Relaxed structures: P-3m1 Nd2O3(0001) on P63mc ZnO(0001)A

3 cells of Nd2O3(0001) on 4 of ZnO(0001)A, with [01-10] along [11-20]; the film is strained by −2.8% and −2.8% in the plane and +3.8% along its normal. The learned potential PET-MAD placed the film on the substrate, for up to three pairs of terminations. DFT then relaxed up to 6 Å on each side of the interface, with the rest of the substrate held and the rest of the film rigid, and the same atoms of each slab alone.

The interface (24 Nd, 72 O and 36 Zn atoms), relaxed in r2SCAN+rVV10:
132
Lattice="6.4641 0 0 -3.232 5.5981 0 0 0 61.44" pbc="T T F"
Zn -1.614 2.807 6.651
O 4.848 1.047 7.478
O -0.098 3.687 7.485
O 3.324 3.684 7.484
O 1.618 0.937 7.564
Zn 1.617 4.67 7.885
Zn 0.111 1.802 8.254
Zn 3.121 1.805 8.256
Zn -1.62 4.796 8.263
O 1.618 4.664 9.958
O -0.006 1.868 10.199
O 3.228 1.867 10.205
O -1.617 4.662 10.205
Zn 4.846 0.889 10.749
Zn 1.614 0.933 10.794
Zn 0.039 3.752 10.752
Zn 3.193 3.751 10.754
O 1.616 0.933 12.736
O 4.848 0.933 12.736
O 0 3.732 12.736
O 3.232 3.732 12.736
Zn 0 1.866 13.362
Zn 3.232 1.866 13.362
Zn -1.616 4.665 13.362
Zn 1.616 4.665 13.362
O 0 1.866 15.337
O 3.232 1.866 15.337
O -1.616 4.665 15.337
O 1.616 4.665 15.337
Zn 1.616 0.933 15.963
Zn 4.848 0.933 15.963
Zn 0 3.732 15.963
Zn 3.232 3.732 15.963
O 1.616 0.933 17.938
O 4.848 0.933 17.938
O 0 3.732 17.938
O 3.232 3.732 17.938
Zn 0 1.866 18.564
Zn 3.232 1.866 18.564
Zn -1.616 4.665 18.564
Zn 1.616 4.665 18.564
O 0 1.866 20.539
O 3.232 1.866 20.539
O -1.616 4.665 20.539
O 1.616 4.665 20.539
Zn 1.616 0.933 21.165
Zn 4.848 0.933 21.165
Zn 0 3.732 21.165
Zn 3.232 3.732 21.165
O 1.616 0.933 23.14
O 4.848 0.933 23.14
O 0 3.732 23.14
O 3.232 3.732 23.14
Zn 0 1.866 23.765
Zn 3.232 1.866 23.765
Zn -1.616 4.665 23.765
Zn 1.616 4.665 23.765
O 3.261 1.826 25.735
O 0.019 1.911 25.735
O -1.666 4.659 25.735
O 1.615 4.664 25.713
Zn 1.615 0.932 26.343
Zn 4.902 0.913 26.375
Zn 3.187 3.694 26.375
Zn -0.011 3.788 26.375
O 1.615 0.932 28.321
O 5.025 0.908 28.327
O 3.121 3.588 28.327
O -0.07 3.897 28.327
Zn 3.32 1.735 28.893
Zn 0.066 2.007 28.893
Zn -1.775 4.651 28.893
Nd 1.614 4.663 29.869
O 3.679 1.046 30.737
O 0.482 2.662 30.737
O -2.55 4.683 30.737
Nd 1.614 0.931 31.915
Nd 4.846 2.796 31.923
O -0.394 1.209 33.321
O 2.859 2.53 33.322
O -0.855 4.65 33.323
Nd 3.767 0.934 34.9
Nd 0.531 2.794 34.9
Nd 3.771 4.659 34.899
O 1.613 0.93 35.621
O 4.845 2.796 35.629
O 1.613 4.662 35.553
O 3.767 0.93 37.346
O 0.535 2.796 37.346
O 3.767 4.662 37.346
Nd 1.613 0.93 38.047
Nd 4.845 2.796 38.047
Nd 1.613 4.662 38.047
O 5.923 0.93 39.591
O 2.691 2.796 39.591
O -0.541 4.662 39.591
Nd 3.769 0.93 41.136
Nd 0.537 2.796 41.136
Nd 3.769 4.662 41.136
O 1.614 0.93 41.837
O 4.846 2.796 41.837
O 1.614 4.662 41.837
O 3.767 0.93 43.559
O 0.535 2.796 43.559
O 3.767 4.662 43.559
Nd 1.613 0.93 44.259
Nd 4.845 2.796 44.259
Nd 1.613 4.662 44.259
O 5.923 0.93 45.803
O 2.691 2.796 45.803
O -0.541 4.662 45.803
Nd 3.769 0.93 47.348
Nd 0.537 2.796 47.348
Nd 3.769 4.662 47.348
O 1.614 0.93 48.049
O 4.846 2.796 48.049
O 1.614 4.662 48.049
O 3.768 0.931 49.847
O 0.536 2.797 49.847
O 3.768 4.663 49.847
Nd 1.611 0.929 50.599
Nd 4.843 2.795 50.599
Nd 1.611 4.661 50.599
O -0.537 0.937 52.182
O 2.695 2.803 52.182
O -0.537 4.669 52.182
Nd 3.768 0.931 53.792
Nd 0.536 2.797 53.792
Nd 3.768 4.663 53.792
O 1.614 0.931 54.55
O 4.846 2.797 54.55
O 1.614 4.663 54.55

The strained slab of P-3m1 Nd2O3(0001) alone (24 Nd and 36 O atoms), relaxed in r2SCAN+rVV10:
60
Lattice="6.4641 0 0 -3.232 5.5981 0 0 0 38.4" pbc="T T F"
O 3.764 0.928 7.596
O 0.532 2.794 7.596
O 3.764 4.66 7.596
Nd 1.609 0.928 8.311
Nd 4.842 2.794 8.311
Nd 1.609 4.66 8.311
O 5.92 0.928 9.864
O 2.688 2.794 9.863
O -0.544 4.66 9.863
Nd 3.764 0.927 11.398
Nd 0.532 2.793 11.398
Nd 3.764 4.659 11.398
O 1.61 0.927 12.102
O 4.842 2.793 12.102
O 1.61 4.659 12.102
O 3.764 0.927 13.848
O 0.532 2.793 13.848
O 3.764 4.659 13.848
Nd 1.61 0.927 14.548
Nd 4.842 2.793 14.548
Nd 1.61 4.659 14.548
O 5.921 0.927 16.092
O 2.689 2.793 16.092
O -0.543 4.659 16.092
Nd 3.766 0.927 17.637
Nd 0.534 2.793 17.637
Nd 3.766 4.659 17.637
O 1.612 0.927 18.338
O 4.844 2.793 18.338
O 1.612 4.659 18.338
O 3.764 0.927 20.06
O 0.532 2.793 20.06
O 3.764 4.659 20.06
Nd 1.61 0.927 20.76
Nd 4.842 2.793 20.76
Nd 1.61 4.659 20.76
O 5.921 0.927 22.304
O 2.689 2.793 22.304
O -0.543 4.659 22.304
Nd 3.766 0.927 23.849
Nd 0.534 2.793 23.849
Nd 3.766 4.659 23.849
O 1.612 0.927 24.55
O 4.844 2.793 24.55
O 1.612 4.659 24.55
O 3.766 0.929 26.348
O 0.534 2.795 26.348
O 3.766 4.661 26.348
Nd 1.608 0.927 27.101
Nd 4.84 2.793 27.101
Nd 1.608 4.659 27.101
O -0.54 0.934 28.684
O 2.692 2.8 28.684
O -0.54 4.666 28.684
Nd 3.765 0.929 30.294
Nd 0.533 2.795 30.294
Nd 3.765 4.661 30.294
O 1.611 0.928 31.051
O 4.843 2.795 31.051
O 1.611 4.66 31.051

The interface (24 Nd, 72 O and 36 Zn atoms), relaxed in r2SCAN+rVV10:
132
Lattice="6.4641 0 0 -3.232 5.5981 0 0 0 60.48" pbc="T T F"
O 1.612 0.902 6.6
O -0.032 3.749 6.606
O 3.259 3.75 6.604
Zn -1.618 4.667 7.109
Zn 0.236 2.005 7.182
Zn 2.99 2.005 7.179
Zn 1.613 4.393 7.172
O -0.012 1.861 9.122
O 3.242 1.861 9.118
O 1.615 4.678 9.115
O -1.617 4.666 9.159
Zn 1.615 0.912 9.758
Zn 4.846 0.931 9.761
Zn -0.019 3.743 9.757
Zn 3.249 3.742 9.756
O 1.616 0.933 11.727
O 4.848 0.933 11.727
O 0 3.732 11.727
O 3.232 3.732 11.727
Zn 0 1.866 12.353
Zn 3.232 1.866 12.353
Zn -1.616 4.665 12.353
Zn 1.616 4.665 12.353
O 0 1.866 14.328
O 3.232 1.866 14.328
O -1.616 4.665 14.328
O 1.616 4.665 14.328
Zn 1.616 0.933 14.954
Zn 4.848 0.933 14.954
Zn 0 3.732 14.954
Zn 3.232 3.732 14.954
O 1.616 0.933 16.929
O 4.848 0.933 16.929
O 0 3.732 16.929
O 3.232 3.732 16.929
Zn 0 1.866 17.555
Zn 3.232 1.866 17.555
Zn -1.616 4.665 17.555
Zn 1.616 4.665 17.555
O 0 1.866 19.53
O 3.232 1.866 19.53
O -1.616 4.665 19.53
O 1.616 4.665 19.53
Zn 1.616 0.933 20.156
Zn 4.848 0.933 20.156
Zn 0 3.732 20.156
Zn 3.232 3.732 20.156
O 1.616 0.933 22.131
O 4.848 0.933 22.131
O 0 3.732 22.131
O 3.232 3.732 22.131
Zn 0 1.866 22.756
Zn 3.232 1.866 22.756
Zn -1.616 4.665 22.756
Zn 1.616 4.665 22.756
O 0.001 1.865 24.727
O 3.284 1.872 24.716
O 1.598 4.616 24.716
O -1.646 4.705 24.716
Zn 4.868 0.88 25.349
Zn 1.653 0.974 25.349
Zn -0.053 3.74 25.349
Zn 3.233 3.731 25.379
O 4.92 0.755 27.306
O 1.735 1.08 27.307
O 3.235 3.731 27.345
O -0.185 3.756 27.307
Zn 0.001 1.863 27.876
Zn 3.447 1.869 27.977
Zn 1.516 4.476 27.977
Zn -1.723 4.845 27.977
O 0.001 1.859 29.769
O 3.945 1.88 29.899
O 1.279 4.036 29.899
O -1.977 5.27 29.9
Nd 5.465 0.133 30.88
Nd 1.997 1.855 30.876
Nd -0.994 3.589 30.878
O 3.239 3.731 32.421
O 0.009 5.595 32.407
O 0.007 1.863 32.571
Nd 4.312 1.865 34.008
Nd 1.089 3.732 34.007
Nd -2.147 5.589 34.008
O 2.16 1.862 34.709
O -1.068 3.727 34.709
O 2.162 5.597 34.71
O 4.317 1.863 36.445
O 1.085 3.729 36.445
O -2.147 5.595 36.445
Nd 2.163 1.862 37.145
Nd -1.07 3.728 37.145
Nd 2.163 5.594 37.145
O 0.009 1.863 38.689
O 3.241 3.729 38.689
O 0.009 5.595 38.689
Nd 4.319 1.862 40.234
Nd 1.087 3.728 40.234
Nd -2.145 5.595 40.234
O 2.164 1.862 40.935
O -1.068 3.728 40.935
O 2.164 5.594 40.935
O 4.317 1.863 42.657
O 1.085 3.729 42.657
O -2.147 5.595 42.657
Nd 2.163 1.862 43.357
Nd -1.07 3.728 43.357
Nd 2.163 5.594 43.357
O 0.009 1.863 44.901
O 3.241 3.729 44.901
O 0.009 5.595 44.901
Nd 4.319 1.862 46.446
Nd 1.087 3.728 46.446
Nd -2.145 5.595 46.446
O 2.164 1.862 47.147
O -1.068 3.728 47.147
O 2.164 5.594 47.147
O 4.318 1.864 48.945
O 1.086 3.73 48.945
O -2.146 5.596 48.945
Nd 2.161 1.862 49.698
Nd -1.071 3.728 49.698
Nd 2.161 5.594 49.698
O 3.245 0.003 51.281
O 0.013 1.869 51.281
O 3.245 3.735 51.281
Nd 4.318 1.864 52.891
Nd 1.086 3.73 52.891
Nd -2.146 5.596 52.891
O 2.164 1.864 53.648
O -1.068 3.73 53.648
O 2.164 5.596 53.648
